Relaxed structures from a DFT study of an O vacancy near the interface of amorphous Al2O3 on amorphous SiO2

They can include metastable forms and reference structures, such as a clean host or a free molecule. Learned potentials proposed many of the starting structures, and made any amorphous part.

A periodic cell (Al104O295Si70), relaxed in HSE06:
469
Lattice="11 11 0 -11 11 0 0 0 24.3453" pbc="T T T"
Al 2.371 8.405 0.058
Al -5.643 12.004 0.133
Al 5.351 12.005 0.125
Al 2.491 13.909 0.148
Al 2.375 19.414 0.055
Al 2.5 2.908 0.163
O 2.879 6.335 0.228
O 2.869 17.34 0.213
Si -3.888 7.417 0.26
Si 7.114 7.415 0.272
O 1.043 1.954 0.377
Si -2.121 5.151 0.419
O -6.824 8.714 0.359
O 4.171 8.717 0.362
O 1.035 12.953 0.375
Si -2.118 16.15 0.429
O -6.921 13.163 0.521
O 4.069 13.161 0.507
O -8.637 10.292 0.609
O 2.348 10.288 0.604
Al -5.013 15.82 0.607
Al 5.98 15.825 0.589
Al -10.14 11.217 0.76
Al 0.847 11.217 0.765
Al -0.489 2.805 0.855
Al -0.494 13.804 0.861
O -3.372 4.353 1.142
O -4.95 6.546 1.184
O 6.058 6.543 1.202
Al -1.166 7.755 1.236
O -1.548 12.519 1.206
O 9.451 12.521 1.187
O -3.365 15.352 1.159
Al -1.159 18.76 1.238
O -2.922 8.303 1.26
O 8.083 8.304 1.265
O -1.46 6.03 1.646
Al -7.178 10.02 1.613
Al 3.809 10.031 1.602
O -1.452 17.036 1.649
O 1.862 7.99 1.71
O -5.869 11.198 1.742
O 5.125 11.197 1.733
O 1.861 18.998 1.705
O 2.635 3.683 1.793
O 2.627 14.69 1.775
Al 2.379 17.318 1.944
Al 2.384 6.314 1.96
O -5.571 15.103 2.095
O 5.422 15.104 2.075
Al -6.831 13.938 2.197
Al 4.16 13.942 2.182
O -0.084 3.535 2.408
O -0.089 14.543 2.409
O -10.386 10.864 2.511
O 0.607 10.859 2.514
O -0.492 8.526 2.599
Al -2.495 12.261 2.587
Al 8.495 12.261 2.561
O -0.485 19.527 2.606
Al -3.6 9.093 2.839
Al 7.405 9.092 2.845
O -3.516 10.836 2.792
O 7.481 10.834 2.779
Al -5.577 6.776 2.924
Al 5.434 6.771 2.941
Al 1.245 9.188 2.875
Al 1.253 20.192 2.883
Al -3.887 4.108 2.994
Al -0.688 5.135 2.992
O 1.185 5.522 2.957
O -5.206 8.46 2.958
O 5.806 8.452 2.978
Al -3.878 15.105 3.014
Al -0.685 16.145 2.997
O 1.186 16.531 2.954
O -3.919 13.267 3.108
O 7.075 13.268 3.089
Al 1.512 3.683 3.217
O 3.689 6.426 3.213
O -7.937 9.879 3.187
O 3.058 9.878 3.176
Al 1.51 14.68 3.204
O 3.678 17.434 3.191
Al -5.078 11.857 3.269
Al 5.917 11.861 3.256
O 4.408 12.986 3.632
O -2.258 4.376 3.683
O -6.592 12.984 3.651
O -2.251 15.394 3.691
Al 0.305 0.877 3.921
O 1.642 1.998 3.923
O -4.65 5.606 3.923
Al 0.323 11.866 3.933
O 1.653 12.991 3.897
O -1.398 12.35 3.982
O 9.585 12.353 3.96
O -4.656 16.597 3.956
O -2.619 8.397 4.092
O 8.388 8.387 4.093
O -0.855 6.268 4.309
Al -0.816 7.995 4.334
O -0.836 17.266 4.329
Al -0.806 18.993 4.338
O 2.756 15.064 4.439
O 2.77 4.06 4.459
O 0.966 8.55 4.512
O 0.977 19.546 4.521
Al -7.145 10.288 4.695
Al 3.857 10.29 4.678
O -5.46 10.833 4.691
O 5.54 10.836 4.678
Al 3.06 5.739 4.806
Al 3.021 16.749 4.784
Al -7.855 13.33 5.007
Al 3.15 13.333 4.993
Al -1.896 5.201 5.33
Al -1.87 16.191 5.349
Al -1.618 2.384 5.385
O -0.161 3.339 5.389
O -10.773 10.885 5.444
Al -1.57 13.372 5.416
O -0.115 14.327 5.397
O 0.25 10.891 5.465
O -7.448 8.81 5.63
O 3.56 8.803 5.604
O -8.021 11.533 5.615
O 2.986 11.527 5.601
Al -4.795 5.944 5.756
Al -3.118 8.215 5.804
Al 7.888 8.209 5.804
O 4.396 16.706 5.82
Al -4.78 16.931 5.784
O 4.399 5.702 5.899
O -3.025 6.392 5.987
Al 1.874 8.334 5.957
O -3.001 17.385 6.017
Al 1.869 19.323 5.979
O -2.634 3.657 6.063
O 2.003 6.593 6.102
O -3.025 10.042 6.111
O 7.96 10.034 6.102
O -2.606 14.643 6.057
O 1.994 17.586 6.134
O -4.908 7.735 6.159
O 6.104 7.725 6.163
O -1.17 8.344 6.182
Al -4.495 11.028 6.232
Al 6.496 11.033 6.223
O -1.169 19.344 6.183
Al -1.306 10.425 6.445
Al 9.673 10.433 6.426
Al -9.434 11.134 6.578
Al 1.599 11.133 6.601
O -4.434 12.667 6.603
O 6.564 12.671 6.593
O -0.731 5.501 6.706
O -1.494 12.237 6.745
O 9.478 12.241 6.71
O -7.495 13.952 6.735
O 3.535 13.951 6.684
O -0.699 16.479 6.729
Al -6.274 8.53 6.901
Al 4.73 8.534 6.879
Al -0.098 3.936 7.009
Al 0.009 14.934 7.008
O -4.881 15.573 7.022
O 6.09 15.595 7.01
Al -3.858 14.155 7.151
Al 7.099 14.173 7.153
Al 4.363 4.507 7.327
O -5.395 9.996 7.27
O 5.591 10.002 7.262
Al 4.333 15.547 7.266
O -9.325 9.512 7.355
O 1.689 9.489 7.35
O 1.479 4.232 7.646
Al -1.18 6.912 7.636
Al -1.179 17.913 7.618
O 1.215 1.449 7.672
O 1.282 12.446 7.703
O 1.573 15.234 7.671
Al 1.803 5.937 7.778
Al 1.852 16.946 7.861
Al 2.396 2.792 8.187
O -0.878 10.48 8.182
O 10.086 10.493 8.167
Al 2.529 13.8 8.247
Al -0.537 1.315 8.314
Al -0.476 12.31 8.329
O 3.558 16.879 8.335
O -0.916 3.109 8.366
O 3.443 5.784 8.422
O -0.821 14.115 8.364
O 0.467 6.917 8.466
O -2.244 8.12 8.513
O 3.992 8.716 8.505
O -7.011 8.758 8.525
O 0.466 17.964 8.462
O -2.243 19.121 8.511
O -2.296 5.7 8.749
O -2.259 16.709 8.763
O -3.547 14.283 8.938
Al 2.407 9.309 9.029
Al -8.573 9.4 9.019
Al -5.289 9.601 9.009
Al 5.693 9.595 9.003
O 7.336 14.302 8.954
O 4.248 14.614 8.972
O -6.591 14.652 9.017
Al -2.056 9.706 9.231
Al 8.918 9.713 9.222
Al -2.049 4.053 9.347
O -3.675 10.374 9.338
O 7.302 10.376 9.331
Al -1.956 15.061 9.326
Al -3.255 7.005 9.416
Al -3.246 18.001 9.418
O -4.785 7.909 9.619
O 6.221 7.908 9.625
O -5.939 11.104 9.726
O 5.039 11.107 9.716
Al -5.025 14.644 9.847
Al 5.817 14.644 9.844
O 1.939 2.776 9.893
O 1.942 13.702 9.935
O 2.397 10.802 9.967
O -8.582 10.888 9.951
O -0.175 1.053 10.144
Al 3.906 5.234 10.129
Al 3.72 16.338 10.126
O 1.761 16.447 10.148
O -0.173 12.032 10.169
Al 0.69 17.879 10.241
Al 0.669 6.649 10.28
O 1.898 8.079 10.275
O 1.898 19.215 10.303
O -5.245 16.29 10.413
O 5.606 16.283 10.402
Al -4.329 11.621 10.531
Al 6.651 11.632 10.522
O -1.467 9.865 10.835
O 9.532 9.88 10.817
Al 1.574 12.21 10.804
Al -9.424 12.293 10.79
O -1.299 4.138 10.908
O -2.708 12.205 10.937
O 8.28 12.217 10.901
O -1.21 15.158 10.892
O -3.232 6.741 11.144
O 4.042 6.785 11.111
Al -6.992 10.839 11.102
Al 4.003 10.785 11.094
O -5.035 13.394 11.101
O 5.91 13.404 11.117
O -3.186 17.793 11.149
O 4.003 17.872 11.116
Al 1.423 4.076 11.208
Al -5.142 6.964 11.223
Al 5.896 6.984 11.24
O -0.695 7.258 11.158
Si -1.345 11.407 11.204
Si 9.652 11.429 11.178
O -0.649 18.266 11.206
Al 1.523 14.943 11.26
O 3.278 4.211 11.62
Si 2.943 7.898 11.569
Si 2.933 18.984 11.617
O 3.318 15.145 11.68
O 3.73 9.235 11.77
O -7.327 9.334 11.867
O 5.793 10.903 11.944
O -5.209 10.927 11.955
O -7.932 11.996 12.05
O 0.914 2.417 12.137
Si -1.942 7.082 12.136
O 3.057 11.914 12.07
O 0.946 13.358 12.177
Si -1.916 18.091 12.164
O -3.456 4.002 12.298
O -3.393 14.975 12.257
Si -1.874 4.297 12.41
Si -1.812 15.292 12.389
Si -4.553 13.953 12.602
Si 6.409 13.951 12.621
O 0.907 15.955 12.576
O 0.919 4.952 12.669
O -0.802 11.618 12.71
O 10.195 11.645 12.682
O 2.047 7.372 12.784
O -4.996 7.768 12.783
O 6.038 7.761 12.805
O 2.009 18.367 12.767
O -1.746 5.763 13.048
O -1.73 16.753 13.045
O -2.431 8.253 13.136
Si 3.681 4.042 13.227
O -2.394 19.25 13.177
Si -0.216 2.038 13.277
Si -0.204 13.004 13.303
O -5.716 14.861 13.26
Si 3.679 15.003 13.28
O -1.292 3.202 13.409
O -1.25 14.197 13.402
O 5.277 14.836 13.358
Si -4.923 11.25 13.512
Si 6.082 11.229 13.502
O -4.153 12.693 13.532
O 6.84 12.675 13.516
Si 1.672 6.001 13.593
Si 1.638 16.975 13.554
Si -7.773 12.122 13.682
Si 3.225 12.071 13.699
Si -3.925 8.412 13.79
Si 7.103 8.411 13.813
O 3.109 5.32 14.034
O -7.909 13.71 13.953
O 3.086 13.656 13.981
O 3.051 16.283 14.047
O -4.126 10.014 14.124
O 6.898 10.013 14.124
O -6.364 11.525 14.185
O 4.641 11.476 14.185
O -8.872 11.221 14.429
O 2.125 11.18 14.459
O 0.167 1.765 14.813
O 0.733 6.452 14.803
O 0.169 12.744 14.842
O 0.676 17.404 14.754
O -3.976 7.724 15.251
O 7.039 7.724 15.273
Si 1.062 11.637 15.592
Si -9.943 11.657 15.564
O 0.239 21.407 16.124
Si 0.003 6.547 16.219
O 0.229 10.4 16.158
Si -0.01 17.534 16.19
O -1.176 5.455 16.439
O -0.647 8.013 16.446
O -1.198 16.459 16.437
O -0.632 19.013 16.411
Si -4.133 7.84 16.845
O -9.168 12.345 16.777
O 1.845 12.326 16.799
Si 6.862 7.841 16.865
Si -0.303 20.363 17.23
O 1.14 6.309 17.326
O -5.592 7.282 17.262
O 5.4 7.278 17.266
O -3.905 9.415 17.293
Si -0.311 9.36 17.266
O 7.083 9.417 17.31
O 1.146 17.287 17.277
O -3.192 6.729 17.548
O -2.849 12.189 17.585
O 8.153 12.19 17.582
O -3.199 17.734 17.575
O 1.692 3.761 17.677
Si -2.149 5.523 17.741
O 1.704 14.75 17.677
Si -2.153 16.528 17.752
O -2.797 4.017 17.922
O -7.791 8.309 17.918
O 3.209 8.312 17.934
O -2.795 15.02 17.935
O 9.445 9.983 18.015
Si 1.864 2.23 18.102
O -1.559 9.985 18.054
Si -3.041 10.592 18.06
Si 7.965 10.593 18.057
Si 1.877 13.222 18.116
Si 1.855 5.245 18.28
O 3.415 5.68 18.3
Si -6.78 7.101 18.303
Si 4.217 7.099 18.314
Si 1.861 16.244 18.255
O 3.42 16.682 18.278
O 0.726 9.016 18.439
O 0.728 20.017 18.408
Si -2.983 13.526 18.566
Si 8.015 13.527 18.561
O -7.705 13.017 18.829
O 3.307 13.009 18.842
O -1.256 6.052 18.993
Si -8.786 9.001 18.974
Si 2.214 8.996 18.996
O -1.246 17.064 18.99
O 0.748 1.696 19.172
O -8.347 10.512 19.213
O 2.652 10.506 19.247
O 0.76 12.698 19.189
O -4.468 13.301 19.209
O 6.532 13.298 19.206
O -3.728 10.776 19.527
O 7.295 10.78 19.533
O 1.105 5.228 19.725
O 1.116 16.246 19.703
O -1.942 2.44 19.822
O -1.938 13.431 19.824
O -6.295 7.254 19.858
O 4.713 7.251 19.866
Si -7.671 11.793 19.889
Si 3.34 11.789 19.906
Si -4.665 11.966 20.126
Si 6.345 11.963 20.127
O -6.168 11.43 20.206
O 4.844 11.418 20.209
Si -0.341 5.73 20.288
Si -0.328 16.735 20.281
O 2.335 19.137 20.342
O 2.338 8.119 20.354
Si 0.796 1.393 20.778
Si 0.808 12.39 20.795
O -1.293 4.699 21.08
Si -7.348 7.526 21.066
Si 3.659 7.516 21.075
O -1.275 15.694 21.065
Si -1.414 3.125 21.205
O -8.623 12.21 21.155
O 2.392 12.219 21.173
Si -1.411 14.123 21.203
O -0.053 0.125 21.276
O -0.028 11.113 21.291
O -0.024 6.824 21.398
O -0.012 17.819 21.402
O 0.094 2.626 21.537
O -4.366 12.34 21.637
O 6.64 12.345 21.638
O 0.089 13.614 21.553
O 3.364 6.198 21.947
O 3.352 17.206 21.934
O -6.7 8.628 22.053
O 4.302 8.623 22.059
O -1.074 8.973 22.115
O -1.067 19.972 22.11
O -2.403 2.794 22.431
O -2.416 13.81 22.422
Si -0.896 10.51 22.533
Si 10.102 10.509 22.529
Si 0.001 7.866 22.616
Si 0.009 18.868 22.615
O -2.334 11.209 22.72
O 8.657 11.191 22.732
Si -3.284 12.502 22.803
Si 7.718 12.492 22.81
O 1.511 8.339 22.937
O 1.517 19.348 22.932
O 2.491 4.068 23.275
Si 3.425 5.366 23.326
O 2.482 15.072 23.261
Si 3.415 16.371 23.312
Si -5.958 9.154 23.352
Si 5.042 9.151 23.357
O -5.888 10.724 23.378
O 5.111 10.721 23.373
O -4.545 8.372 23.526
O 6.452 8.368 23.538
O -6.044 15.914 23.621
O 4.946 15.919 23.605
O -3.016 6.231 23.891
O -3.016 17.228 23.901
O -0.161 21.526 23.946
O -0.176 10.518 23.959
O -0.534 7.368 24.057
O -0.528 18.377 24.058
O -1.018 4.163 24.235
O -4.117 12.726 24.165
O 6.88 12.722 24.167
O -1.022 15.161 24.237
